Relaxed surfaces of VAg3O4 (P-43n)

Miller indices refer to the conventional cell with roughly a = 6.1 Å. A slab's termination, or an adsorbate's site, needn't be the most stable one. Unless it was free, the lattice is the bulk crystal's, which may come from another functional.

A (100) slab (24 Ag, 32 O and 8 V atoms), relaxed in r2SCAN with the first 22 atoms held:
64
Lattice="8.6286 0 0 0 8.6286 0 0 0 26.7626" pbc="T T F"
V 4.314 0 11.856
Ag 7.55 1.079 11.856
Ag 5.393 3.236 11.856
V 0 4.314 11.856
Ag 3.236 5.393 11.856
Ag 1.079 7.55 11.856
O 2.901 0 12.855
O 5.728 0 12.855
O 1.413 4.314 12.855
O 7.215 4.314 12.855
Ag 2.157 2.157 13.381
Ag 6.471 6.471 13.381
O 0 1.413 13.907
O 4.314 2.901 13.907
O 4.314 5.728 13.907
O 0 7.215 13.907
V 0 0 14.907
Ag 5.393 1.079 14.907
Ag 7.55 3.236 14.907
V 4.314 4.314 14.907
Ag 1.079 5.393 14.907
Ag 3.236 7.55 14.907
Ag 2.157 2.157 7.651
O 0.171 1.503 7.8
O 4.143 2.812 7.8
O 4.131 5.707 7.835
O 0.183 7.236 7.835
V 0.06 0.005 8.736
V 4.254 4.309 8.736
Ag 5.397 1.194 8.779
Ag 7.546 3.121 8.779
Ag 1.132 5.448 8.789
Ag 3.182 7.495 8.789
O 7.156 0.047 9.59
O 5.787 4.267 9.59
O 2.886 4.362 9.831
O 1.428 8.581 9.831
Ag 6.471 6.471 10.237
Ag 2.157 2.157 10.524
O 4.297 1.437 10.883
O 0.018 2.877 10.883
O 8.596 5.714 10.857
O 4.347 7.229 10.857
O 1.4 0.032 15.906
O 2.915 4.282 15.906
O 5.752 4.332 15.879
O 7.191 8.611 15.879
Ag 6.471 6.471 16.239
Ag 2.157 2.157 16.526
O 0.047 5.743 16.932
O 4.267 7.2 16.932
O 4.362 1.473 17.173
O 8.581 2.841 17.173
Ag 7.435 1.083 17.984
Ag 5.508 3.231 17.984
V 8.623 4.374 18.026
Ag 3.18 5.446 17.974
Ag 1.134 7.497 17.974
V 4.32 8.568 18.026
O 1.393 4.497 18.928
O 2.921 8.446 18.928
O 7.126 4.486 18.963
O 5.817 8.457 18.963
Ag 6.471 6.471 19.112

A (100) slab (12 Ag, 16 O and 4 V atoms), relaxed in r2SCAN with the first 13 atoms held:
32
Lattice="6.1013 0 0 0 6.1013 0 0 0 26.2368" pbc="T T F"
O 4.05 2.051 10.857
O 2.051 4.05 10.857
Ag 1.525 0 11.856
Ag 4.576 0 11.856
V 3.051 3.051 11.856
O 2.051 2.051 12.855
O 4.05 4.05 12.855
Ag 0 3.051 13.381
O 5.102 0.999 13.907
O 0.999 5.102 13.907
V 0 0 14.907
Ag 3.051 1.525 14.907
Ag 3.051 4.576 14.907
O 5.182 1.145 7.733
Ag 0 3.051 7.67
O 0.919 4.956 7.733
V 0 0 8.683
Ag 3.132 1.494 8.759
Ag 2.969 4.608 8.759
O 1.127 0.873 9.654
O 4.974 5.229 9.654
Ag 0 3.051 10.549
O 1.004 1.006 15.86
O 5.097 5.095 15.86
Ag 0 3.051 16.728
O 4.149 2.034 16.937
O 1.952 4.067 16.937
V 3.051 3.051 17.931
Ag 1.635 0.006 17.954
Ag 4.466 6.096 17.954
O 2.145 1.968 18.837
O 3.956 4.134 18.837

A (110) slab (18 Ag, 24 O and 6 V atoms), relaxed in r2SCAN with the first 18 atoms held:
48
Lattice="6.1013 0 0 0 8.6286 0 0 0 27.5028" pbc="T T F"
Ag 1.525 2.157 11.594
Ag 4.576 2.157 11.594
O 0.999 0 12.338
O 4.05 4.314 12.338
Ag 0 5.393 12.673
Ag 3.051 7.55 12.673
V 0 0 13.751
O 5.102 1.413 13.751
O 2.051 2.901 13.751
V 3.051 4.314 13.751
O 2.051 5.728 13.751
O 5.102 7.215 13.751
Ag 3.051 1.079 14.83
Ag 0 3.236 14.83
O 0.999 0 15.165
O 4.05 4.314 15.165
Ag 1.525 6.471 15.909
Ag 4.576 6.471 15.909
Ag 3.546 5.768 7.997
O 4.06 8.476 8.15
O 1.73 4.449 8.167
Ag 5.987 0.821 8.563
O 5.448 3.098 8.729
Ag 3.307 2.986 8.989
O 5.514 5.85 9.057
V 0.349 4.412 9.183
O 1.907 1.219 9.372
V 3.077 8.556 9.516
O 2.199 7.091 9.71
Ag 6.068 7.413 10.573
Ag 3.072 5.395 10.748
O 4.087 0.133 10.946
O 0.842 4.198 10.859
O 1.037 4.447 16.557
O 3.893 8.512 16.644
Ag 0.021 1.081 16.755
Ag 3.018 3.099 16.93
O 5.25 2.776 17.793
V 0.026 4.242 17.987
O 4.957 5.534 18.131
V 3.399 0.098 18.32
O 2.463 1.535 18.446
Ag 0.256 7.301 18.514
O 2.397 7.412 18.774
Ag 2.937 5.136 18.94
O 4.781 0.135 19.336
O 1.01 4.162 19.353
Ag 0.495 1.453 19.506

A (310) slab (36 Ag, 48 O and 12 V atoms), relaxed in r2SCAN with the first 46 atoms held:
96
Lattice="6.1013 0 0 0 19.2941 0 0 0 28.6649" pbc="T T F"
O 0.999 9.015 11.738
O 4.05 18.662 11.738
O 5.102 2.595 11.771
O 2.051 12.242 11.771
Ag 3.051 10.129 11.921
Ag 0 14.953 11.921
V 0 3.859 12.403
V 3.051 13.506 12.403
Ag 0 12.059 12.885
Ag 3.051 16.882 12.885
O 5.102 5.123 13.035
O 2.051 14.77 13.035
O 4.05 8.35 13.068
O 0.999 17.997 13.068
Ag 1.525 0.965 13.368
Ag 4.576 0.965 13.368
O 0.999 3.227 13.667
O 2.051 6.453 13.7
O 4.05 12.874 13.667
O 5.102 16.1 13.7
Ag 3.051 4.341 13.85
Ag 0 9.165 13.85
V 3.051 7.718 14.332
V 0 17.365 14.332
Ag 0 6.271 14.815
Ag 3.051 11.094 14.815
O 4.05 2.562 14.998
O 2.051 8.982 14.965
O 0.999 12.209 14.998
O 5.102 18.629 14.965
Ag 1.525 14.471 15.297
Ag 4.576 14.471 15.297
O 2.051 0.665 15.63
O 4.05 7.086 15.597
O 5.102 10.312 15.63
O 0.999 16.733 15.597
Ag 0 3.376 15.78
Ag 3.051 17.847 15.78
V 3.051 1.929 16.262
V 0 11.576 16.262
Ag 0 0.482 16.744
Ag 3.051 5.306 16.744
O 2.051 3.194 16.894
O 0.999 6.42 16.927
O 5.102 12.841 16.894
O 4.05 16.067 16.927
O 6.021 16.321 7.093
Ag 1.769 17.251 7.767
O 4.761 13.931 8.09
Ag 5.102 18.006 8.08
V 5.974 15.064 8.361
O 1.388 14.281 8.573
O 4.379 0.433 9.124
O 0.885 10.133 9.18
Ag 1.52 12.196 9.293
Ag 4.685 12.344 9.532
Ag 3.129 15.389 9.5
O 2.423 17.791 9.736
O 5.581 15.938 9.808
O 5.109 8.2 9.98
Ag 0.099 1.078 10.117
V 3.237 19.178 10.338
V 6.045 9.538 10.435
O 2.125 1.14 10.787
Ag 0.248 17.638 10.983
O 5.034 10.876 11.061
Ag 3.027 3.338 11.218
O 1.099 4.481 11.224
O 4.052 14.143 11.189
Ag 1.49 6.795 11.448
Ag 4.702 6.711 11.477
Ag 1.655 8.622 17.291
Ag 4.699 8.716 17.267
O 4.077 1.161 17.486
O 5.184 4.486 17.544
O 1.068 10.988 17.476
Ag 3.018 12.115 17.481
O 1.85 14.454 17.688
Ag 6.081 16.886 17.706
V 6.067 5.789 18.197
V 2.978 15.627 18.23
Ag 3.078 18.845 18.389
Ag 5.948 14.05 18.697
O 4.904 7.024 18.785
O 4.264 10.584 18.847
O 2.064 17.02 18.757
Ag 2.898 6.386 19.364
O 0.986 5.393 19.469
O 3.973 14.943 19.478
O 2.091 8.788 19.578
Ag 0.137 11.252 19.716
V 3.185 10.016 20.123
Ag 6.046 8.455 20.246
Ag 3.111 13.157 20.209
O 2.155 11.376 20.677
O 4.206 9.401 21.27

A (210) slab (24 Ag, 32 O and 8 V atoms), relaxed in r2SCAN with the first 29 atoms held:
64
Lattice="6.1013 0 0 0 13.643 0 0 0 26.7919" pbc="T T F"
O 4.05 0.917 11.326
V 0 5.457 11.35
O 4.05 9.997 11.373
O 5.102 6.798 11.796
Ag 0 10.914 12.032
O 2.051 8.209 12.267
O 0.999 0.447 12.737
Ag 1.525 2.729 12.714
Ag 4.576 2.729 12.714
O 0.999 5.01 12.69
Ag 3.051 6.139 12.714
V 3.051 9.55 12.714
Ag 3.051 12.961 12.714
O 2.051 10.891 13.161
Ag 0 8.186 13.396
O 5.102 12.302 13.631
V 0 0 14.078
O 4.05 4.54 14.101
O 4.05 9.103 14.055
O 5.102 1.341 14.525
Ag 0 5.457 14.76
O 2.051 2.752 14.995
Ag 3.051 0.682 15.442
V 3.051 4.093 15.442
Ag 3.051 7.504 15.442
Ag 1.525 10.914 15.442
Ag 4.576 10.914 15.442
O 0.999 13.196 15.419
O 0.999 8.633 15.466
O 0.289 11.098 7.188
O 4.569 9.586 8.598
O 4.015 1.645 8.724
V 5.92 10.725 8.656
Ag 5.953 2.292 9.409
Ag 3.163 11.289 9.401
O 5.115 12.132 9.428
O 1.272 10.231 9.621
O 2.213 13.216 9.672
V 3.023 1.116 9.95
Ag 1.436 8.081 9.915
O 1.117 5.892 10.103
Ag 4.65 8.086 10.093
O 1.822 2.372 10.301
Ag 2.913 4.484 10.313
Ag 0.147 13.436 10.706
O 5.07 4.166 10.845
O 2.073 5.473 15.776
Ag 6.073 2.816 16.023
O 5.122 6.782 16.312
O 4.261 12.833 16.649
V 0.013 8.089 16.819
O 3.828 3.587 16.884
O 5.071 9.373 17.358
Ag 0.102 0.387 17.515
Ag 0.818 5.066 17.725
O 2.138 11.215 17.768
Ag 2.91 8.944 17.88
Ag 1.947 2.485 18.043
O 1.103 7.548 18.02
V 3.284 12.534 18.086
O 2.473 0.341 18.475
Ag 0.106 11.314 18.453
Ag 5.381 2.931 18.613
O 4.377 12.082 19.275
